Relaxed structures: P4/nmm PbBrF(001) on P63/mmc MoSe2(0001)

5 cells of PbBrF(001) on 9 of MoSe2(0001), with [110] along [1-100]; the film is strained by +0.9% and −2.9% in the plane and +1.9% along its normal. The learned potential PET-MAD placed the film on the substrate, for up to three pairs of terminations. DFT then relaxed up to 6 Å on each side of the interface, with the rest of the substrate held and the rest of the film rigid, and the same atoms of each slab alone.

The interface (30 Br, 30 F, 36 Mo, 30 Pb and 72 Se atoms), relaxed in r2SCAN+rVV10:
198
Lattice="0 5.733 0 -14.8948 -2.8665 0 0 0 60.48" pbc="T T F"
Se -13.235 -1.911 6.566
Se -14.89 0.955 6.566
Se -11.58 0.955 6.566
Se -8.27 0.955 6.566
Se -4.96 0.955 6.566
Se -1.65 0.955 6.566
Se -9.925 3.822 6.566
Se -6.615 3.822 6.566
Se -3.305 3.822 6.566
Mo -14.892 -0.956 8.221
Mo -11.582 -0.956 8.221
Mo -8.272 -0.956 8.221
Mo -13.237 1.91 8.221
Mo -9.927 1.91 8.221
Mo -6.617 1.91 8.221
Mo -3.307 1.91 8.221
Mo -4.962 4.777 8.221
Mo -1.652 4.777 8.221
Se -13.237 -1.913 9.87
Se -14.892 0.954 9.87
Se -11.582 0.954 9.87
Se -8.273 0.954 9.87
Se -4.963 0.954 9.87
Se -1.653 0.954 9.87
Se -9.928 3.821 9.87
Se -6.617 3.821 9.87
Se -3.308 3.82 9.87
Se -11.585 -0.955 13.155
Se -8.275 -0.956 13.155
Se -4.965 -0.956 13.155
Se -13.24 1.911 13.155
Se -9.93 1.911 13.155
Se -6.62 1.911 13.155
Se -3.31 1.911 13.155
Se 0 1.911 13.155
Se -1.655 4.777 13.155
Mo -13.24 -1.911 14.814
Mo -9.93 -1.911 14.814
Mo -11.585 0.955 14.814
Mo -8.275 0.955 14.814
Mo -4.965 0.955 14.814
Mo -1.655 0.955 14.814
Mo -6.62 3.822 14.814
Mo -3.31 3.822 14.814
Mo 0 3.822 14.814
Se -11.585 -0.955 16.473
Se -8.275 -0.956 16.473
Se -4.965 -0.956 16.473
Se -13.24 1.911 16.473
Se -9.93 1.911 16.473
Se -6.62 1.911 16.473
Se -3.31 1.911 16.473
Se 0 1.911 16.473
Se -1.655 4.777 16.473
Se -13.24 -1.911 19.718
Se -9.93 -1.911 19.718
Se -11.585 0.955 19.718
Se -8.275 0.955 19.718
Se -4.965 0.955 19.718
Se -1.655 0.955 19.718
Se -6.62 3.822 19.718
Se -3.31 3.822 19.718
Se 0 3.822 19.718
Mo -11.585 -0.955 21.377
Mo -8.275 -0.956 21.377
Mo -4.965 -0.956 21.377
Mo -13.24 1.911 21.377
Mo -9.93 1.911 21.377
Mo -6.62 1.911 21.377
Mo -3.31 1.911 21.377
Mo 0 1.911 21.377
Mo -1.655 4.777 21.377
Se -13.24 -1.911 23.036
Se -9.93 -1.911 23.036
Se -11.585 0.955 23.036
Se -8.275 0.955 23.036
Se -4.965 0.955 23.036
Se -1.655 0.955 23.036
Se -6.62 3.822 23.036
Se -3.31 3.822 23.036
Se 0 3.822 23.036
Se -11.583 -0.91 26.304
Se -8.28 -0.909 26.302
Se -4.964 -0.909 26.302
Se -13.241 1.958 26.301
Se -9.934 1.955 26.306
Se -6.622 1.958 26.302
Se -3.311 1.955 26.306
Se -0.004 1.959 26.301
Se -1.661 4.823 26.304
Mo -13.241 -1.861 27.957
Mo -9.931 -1.867 27.964
Mo -11.589 1 27.963
Mo -8.277 1.002 27.96
Mo -4.967 1.002 27.96
Mo -1.655 1 27.963
Mo -6.622 3.874 27.955
Mo -3.314 3.866 27.964
Mo -0.004 3.872 27.957
Se -14.893 -0.9 29.612
Se -11.585 -0.914 29.619
Se -8.275 -0.907 29.618
Se -4.969 -0.907 29.618
Se -9.934 1.948 29.619
Se -3.311 1.948 29.619
Se -13.246 1.967 29.612
Se -6.622 1.97 29.61
Se -1.659 4.819 29.619
Br -12.572 0.595 32.98
Br -6.619 0.577 32.982
Br -0.663 0.594 32.98
Br -9.6 3.491 32.983
Br -3.637 3.489 32.983
Pb -12.578 -2.258 34.248
Pb -9.602 0.607 34.247
Pb -3.643 0.606 34.246
Pb -0.666 3.476 34.248
Pb -6.623 3.476 34.251
F -14.063 -0.831 35.709
F -11.088 -0.824 35.709
F -8.108 -0.829 35.71
F -5.132 -0.828 35.71
F -14.071 2.036 35.71
F -11.091 2.042 35.712
F -8.112 2.039 35.713
F -5.128 2.038 35.712
F -2.149 2.042 35.71
F -2.15 4.908 35.709
Pb -12.579 0.607 37.171
Pb -6.62 0.607 37.174
Pb -0.661 0.607 37.171
Pb -9.6 3.473 37.173
Pb -3.641 3.472 37.173
Br -12.579 -2.26 38.402
Br -9.6 0.607 38.402
Br -3.642 0.607 38.402
Br -6.621 3.473 38.402
Br -0.663 3.473 38.402
Br -12.578 0.608 40.702
Br -6.62 0.608 40.702
Br -0.662 0.608 40.702
Br -9.599 3.474 40.702
Br -3.641 3.474 40.702
Pb -12.58 -2.26 41.928
Pb -9.601 0.607 41.928
Pb -3.643 0.607 41.928
Pb -6.622 3.473 41.928
Pb -0.664 3.473 41.928
F -14.071 -0.827 43.402
F -11.091 -0.827 43.399
F -8.113 -0.827 43.402
F -5.133 -0.828 43.399
F -14.069 2.039 43.399
F -11.092 2.04 43.402
F -8.112 2.039 43.399
F -5.134 2.04 43.402
F -2.154 2.039 43.399
F -2.155 4.906 43.402
Pb -12.577 0.611 44.871
Pb -6.62 0.611 44.871
Pb -0.662 0.611 44.871
Pb -9.598 3.477 44.871
Pb -3.641 3.478 44.871
Br -12.579 -2.26 46.098
Br -9.6 0.607 46.098
Br -3.642 0.607 46.098
Br -6.621 3.473 46.098
Br -0.663 3.473 46.098
Br -12.578 0.608 48.398
Br -6.62 0.608 48.398
Br -0.662 0.608 48.398
Br -9.599 3.474 48.398
Br -3.641 3.474 48.398
Pb -12.578 -2.258 49.631
Pb -9.599 0.609 49.631
Pb -3.641 0.609 49.631
Pb -6.62 3.475 49.631
Pb -0.662 3.475 49.631
F -14.067 -0.825 51.105
F -11.085 -0.826 51.112
F -8.109 -0.825 51.105
F -5.127 -0.826 51.112
F -14.063 2.04 51.112
F -11.088 2.041 51.105
F -8.105 2.04 51.112
F -5.13 2.041 51.105
F -2.148 2.04 51.112
F -2.151 4.908 51.105
Pb -12.584 0.611 52.589
Pb -6.626 0.611 52.589
Pb -0.668 0.611 52.589
Pb -9.605 3.477 52.589
Pb -3.647 3.477 52.589
Br -12.571 -2.264 53.9
Br -9.592 0.603 53.9
Br -3.635 0.603 53.9
Br -6.614 3.469 53.9
Br -0.655 3.469 53.9

The strained slab of P4/nmm PbBrF(001) alone (30 Br, 30 F and 30 Pb atoms), relaxed in r2SCAN+rVV10:
90
Lattice="0 5.733 0 -14.8948 -2.8665 0 0 0 34.56" pbc="T T F"
Br -12.574 0.61 6.821
Br -6.617 0.611 6.821
Br -0.661 0.612 6.821
Br -9.597 3.477 6.822
Br -3.637 3.478 6.822
Pb -12.584 -2.255 8.116
Pb -9.602 0.612 8.116
Pb -3.645 0.614 8.117
Pb -6.624 3.479 8.117
Pb -0.665 3.48 8.117
F -14.067 -0.823 9.579
F -11.091 -0.822 9.578
F -8.11 -0.823 9.579
F -5.13 -0.821 9.579
F -14.068 2.044 9.581
F -11.088 2.043 9.578
F -8.112 2.044 9.58
F -5.13 2.044 9.579
F -2.151 2.045 9.579
F -2.152 4.911 9.578
Pb -12.58 0.611 11.047
Pb -6.621 0.61 11.046
Pb -0.664 0.61 11.046
Pb -9.601 3.478 11.046
Pb -3.642 3.477 11.046
Br -12.58 -2.256 12.282
Br -9.601 0.61 12.282
Br -3.643 0.61 12.282
Br -6.622 3.476 12.282
Br -0.664 3.477 12.282
Br -12.579 0.611 14.582
Br -6.621 0.611 14.582
Br -0.663 0.611 14.582
Br -9.6 3.477 14.582
Br -3.642 3.477 14.582
Pb -12.581 -2.256 15.809
Pb -9.602 0.61 15.809
Pb -3.644 0.61 15.809
Pb -6.623 3.477 15.809
Pb -0.665 3.477 15.809
F -14.072 -0.824 17.282
F -11.092 -0.824 17.279
F -8.114 -0.824 17.282
F -5.134 -0.824 17.279
F -14.071 2.042 17.279
F -11.093 2.043 17.282
F -8.113 2.042 17.279
F -5.135 2.043 17.282
F -2.155 2.042 17.279
F -2.157 4.91 17.282
Pb -12.579 0.614 18.751
Pb -6.621 0.614 18.751
Pb -0.663 0.614 18.751
Pb -9.6 3.481 18.751
Pb -3.642 3.481 18.751
Br -12.58 -2.256 19.978
Br -9.601 0.61 19.978
Br -3.643 0.61 19.978
Br -6.622 3.476 19.978
Br -0.664 3.477 19.978
Br -12.579 0.611 22.279
Br -6.621 0.611 22.279
Br -0.663 0.611 22.279
Br -9.6 3.477 22.279
Br -3.642 3.477 22.279
Pb -12.58 -2.255 23.511
Pb -9.601 0.612 23.511
Pb -3.643 0.612 23.511
Pb -6.622 3.478 23.511
Pb -0.664 3.478 23.511
F -14.068 -0.822 24.985
F -11.086 -0.823 24.992
F -8.11 -0.822 24.985
F -5.128 -0.823 24.992
F -14.065 2.044 24.992
F -11.089 2.045 24.985
F -8.107 2.044 24.992
F -5.131 2.044 24.985
F -2.149 2.044 24.992
F -2.152 4.911 24.985
Pb -12.585 0.614 26.47
Pb -6.627 0.614 26.47
Pb -0.669 0.614 26.47
Pb -9.606 3.481 26.47
Pb -3.648 3.481 26.47
Br -12.573 -2.26 27.78
Br -9.594 0.606 27.78
Br -3.636 0.606 27.78
Br -6.615 3.473 27.78
Br -0.657 3.473 27.78
